Relaxed structures: Au(111) on Ga2O3(0001) (corundum structure)

The metal film is strained to fit the substrate, and the learned potential PET-MAD placed it. DFT then relaxed the substrate's upper half and the film's two nearest planes, with the rest of the film rigid.

The interface (52 Au, 32 Ga and 48 O atoms), relaxed in r2SCAN+rVV10:
132
Lattice="9.949 0 0 -4.9745 8.6161 0 0 0 28.3776" pbc="T T F"
Ga -0.002 2.869 5.5
Ga 4.972 2.869 5.5
Ga -2.49 7.177 5.5
Ga 2.485 7.177 5.5
O 1.656 0.123 5.609
O 6.63 0.123 5.609
O 4.035 1.371 5.609
O 9.01 1.371 5.609
O 1.764 2.808 5.609
O 6.739 2.808 5.609
O -0.831 4.431 5.609
O 4.143 4.431 5.609
O 1.548 5.679 5.609
O 6.523 5.679 5.609
O -0.723 7.115 5.609
O 4.252 7.115 5.609
Ga 2.485 4.306 6.5
Ga 7.46 4.306 6.5
Ga -0.002 8.614 6.5
Ga 4.973 8.614 6.5
Ga 2.486 1.434 6.855
Ga 7.46 1.434 6.855
Ga -0.002 5.742 6.855
Ga 4.973 5.742 6.855
O 3.435 0.001 7.846
O 8.409 0.001 7.846
O 0.77 1.33 7.846
O 5.744 1.33 7.846
O 3.254 2.973 7.846
O 8.229 2.973 7.846
O 0.948 4.309 7.846
O 5.922 4.309 7.846
O -1.717 5.638 7.846
O 3.257 5.638 7.846
O 0.767 7.281 7.846
O 5.741 7.281 7.846
Ga 0 2.872 8.686
Ga 4.974 2.872 8.686
Ga -2.487 7.18 8.686
Ga 2.487 7.18 8.686
Ga 4.974 0.003 9.267
Ga -2.488 4.308 9.267
Ga 2.484 4.305 9.267
Ga -4.972 8.614 9.267
O -0.772 1.542 10.112
O 4.194 1.544 10.117
O 1.539 2.858 10.117
O 6.505 2.865 10.098
O -0.76 4.201 10.098
O 4.208 4.203 10.112
O -3.26 5.856 10.1
O 1.713 5.854 10.106
O -0.952 7.176 10.11
O 4.021 7.173 10.108
O -3.247 8.518 10.116
O 1.725 8.512 10.107
Ga 2.487 1.434 11.1
Ga 7.458 1.44 11.081
Ga -0.002 5.74 11.079
Ga 4.978 5.743 11.082
Ga -0.006 2.866 11.442
Ga 4.972 2.878 11.443
Ga -2.48 7.177 11.442
Ga 2.486 7.179 11.44
O 5.91 1.502 12.33
O 8.284 2.757 12.343
O 0.719 4.367 12.327
O 5.703 4.37 12.345
O -1.553 5.798 12.343
O 3.421 5.803 12.35
O 0.827 7.056 12.349
O 5.806 7.054 12.329
O 3.216 0.054 12.374
O 8.183 0.062 12.352
O 0.925 1.492 12.374
O 3.317 2.755 12.376
Ga 4.99 0.005 12.712
Ga -2.489 4.31 12.75
Ga 2.474 4.316 12.711
Ga 4.97 8.597 12.709
Au -0.221 6.411 15.141
Au 8.18 1.119 15.16
Au 0.921 1.794 15.187
Au 3.61 2.441 15.182
Au 6.284 3.104 15.218
Au -0.992 3.776 15.219
Au 4.374 5.107 15.162
Au -2.908 5.752 15.222
Au 2.453 7.085 15.249
Au -2.146 8.404 15.189
Au 5.5 0.442 15.281
Au 1.708 4.432 15.269
Au 5.128 7.766 15.261
Au 1.308 0.248 17.827
Au 3.979 0.916 17.831
Au 6.662 1.574 17.82
Au -0.61 2.236 17.8
Au 2.065 2.896 17.826
Au 4.746 3.563 17.801
Au 0.153 4.89 17.814
Au 5.511 6.212 17.817
Au -1.758 6.877 17.799
Au 0.918 7.535 17.849
Au 3.597 8.204 17.846
Au 7.425 4.225 17.87
Au 2.836 5.551 17.852
Au 7.04 0.041 20.367
Au -0.23 0.704 20.367
Au 2.449 1.367 20.367
Au 5.127 2.029 20.367
Au 7.806 2.692 20.367
Au 0.535 3.355 20.367
Au 3.214 4.018 20.367
Au 5.892 4.681 20.367
Au -1.378 5.343 20.367
Au 1.301 6.006 20.367
Au 3.979 6.669 20.367
Au -3.291 7.332 20.367
Au -0.613 7.994 20.367
Au 5.51 0.483 22.734
Au 8.188 1.146 22.734
Au 0.918 1.809 22.734
Au 3.597 2.471 22.734
Au 6.275 3.134 22.734
Au -0.995 3.797 22.734
Au 1.683 4.46 22.734
Au 4.362 5.122 22.734
Au -2.909 5.785 22.734
Au -0.23 6.448 22.734
Au 2.449 7.111 22.734
Au 5.127 7.774 22.734
Au -2.143 8.436 22.734

The substrate's slab alone (32 Ga and 48 O atoms), relaxed in r2SCAN+rVV10:
80
Lattice="9.949 0 0 -4.9745 8.6161 0 0 0 28.3776" pbc="T T F"
Ga -0.002 2.869 5.5
Ga 4.972 2.869 5.5
Ga -2.49 7.177 5.5
Ga 2.485 7.177 5.5
O 1.656 0.123 5.609
O 6.63 0.123 5.609
O 4.035 1.371 5.609
O 9.01 1.371 5.609
O 1.764 2.808 5.609
O 6.739 2.808 5.609
O -0.831 4.431 5.609
O 4.143 4.431 5.609
O 1.548 5.679 5.609
O 6.523 5.679 5.609
O -0.723 7.115 5.609
O 4.252 7.115 5.609
Ga 2.485 4.306 6.5
Ga 7.46 4.306 6.5
Ga -0.002 8.614 6.5
Ga 4.973 8.614 6.5
Ga 2.486 1.434 6.855
Ga 7.46 1.434 6.855
Ga -0.002 5.742 6.855
Ga 4.973 5.742 6.855
O 3.435 0.001 7.846
O 8.409 0.001 7.846
O 0.77 1.33 7.846
O 5.744 1.33 7.846
O 3.254 2.973 7.846
O 8.229 2.973 7.846
O 0.948 4.309 7.846
O 5.922 4.309 7.846
O -1.717 5.638 7.846
O 3.257 5.638 7.846
O 0.767 7.281 7.846
O 5.741 7.281 7.846
Ga 0 2.872 8.686
Ga 4.974 2.872 8.686
Ga -2.487 7.18 8.686
Ga 2.487 7.18 8.686
Ga 0 0 9.24
Ga 4.975 0 9.24
Ga -2.487 4.308 9.24
Ga 2.487 4.308 9.24
O -0.769 1.537 10.102
O 4.205 1.537 10.102
O 1.54 2.873 10.102
O 6.514 2.873 10.102
O -0.771 4.205 10.102
O 4.203 4.205 10.102
O -3.256 5.845 10.102
O 1.718 5.845 10.102
O -0.947 7.181 10.102
O 4.027 7.181 10.102
O -3.259 8.513 10.102
O 1.716 8.513 10.102
Ga 2.487 1.436 11.093
Ga 7.462 1.436 11.093
Ga 0 5.744 11.093
Ga 4.974 5.744 11.093
Ga 0 2.872 11.454
Ga 4.974 2.872 11.454
Ga -2.488 7.179 11.454
Ga 2.487 7.179 11.454
O 3.207 0.063 12.339
O 8.181 0.063 12.339
O 0.938 1.498 12.338
O 5.912 1.498 12.338
O 3.316 2.745 12.338
O 8.29 2.745 12.338
O 0.72 4.371 12.339
O 5.694 4.371 12.339
O -1.549 5.806 12.338
O 3.425 5.806 12.338
O 0.828 7.054 12.338
O 5.803 7.054 12.338
Ga 0 -0.001 12.436
Ga 4.974 -0.001 12.436
Ga -2.488 4.307 12.436
Ga 2.487 4.307 12.436

The strained film alone (52 Au atoms), relaxed in r2SCAN+rVV10:
52
Lattice="9.949 0 0 -4.9745 8.6161 0 0 0 28.3776" pbc="T T F"
Au 5.515 0.455 14.24
Au 8.194 1.118 14.24
Au 0.924 1.781 14.24
Au 3.602 2.444 14.24
Au 6.281 3.106 14.24
Au -0.99 3.769 14.24
Au 1.689 4.432 14.24
Au 4.368 5.095 14.24
Au -2.903 5.758 14.24
Au -0.224 6.42 14.24
Au 2.454 7.083 14.24
Au 5.133 7.746 14.24
Au -2.138 8.409 14.24
Au 1.301 0.237 16.856
Au 3.98 0.9 16.856
Au 6.658 1.563 16.856
Au -0.612 2.225 16.856
Au 2.067 2.888 16.856
Au 4.745 3.551 16.856
Au 7.424 4.214 16.856
Au 0.153 4.877 16.856
Au 2.832 5.539 16.856
Au 5.51 6.202 16.856
Au -1.76 6.865 16.856
Au 0.919 7.528 16.856
Au 3.597 8.19 16.856
Au 7.042 0.026 19.386
Au -0.228 0.689 19.386
Au 2.45 1.351 19.386
Au 5.129 2.014 19.386
Au 7.807 2.677 19.386
Au 0.537 3.34 19.386
Au 3.216 4.002 19.386
Au 5.894 4.665 19.386
Au -1.376 5.328 19.386
Au 1.302 5.991 19.386
Au 3.981 6.654 19.386
Au -3.289 7.316 19.386
Au -0.611 7.979 19.386
Au 5.512 0.468 21.753
Au 8.19 1.13 21.753
Au 0.92 1.793 21.753
Au 3.598 2.456 21.753
Au 6.277 3.119 21.753
Au -0.993 3.782 21.753
Au 1.685 4.444 21.753
Au 4.364 5.107 21.753
Au -2.907 5.77 21.753
Au -0.228 6.433 21.753
Au 2.45 7.095 21.753
Au 5.129 7.758 21.753
Au -2.141 8.421 21.753
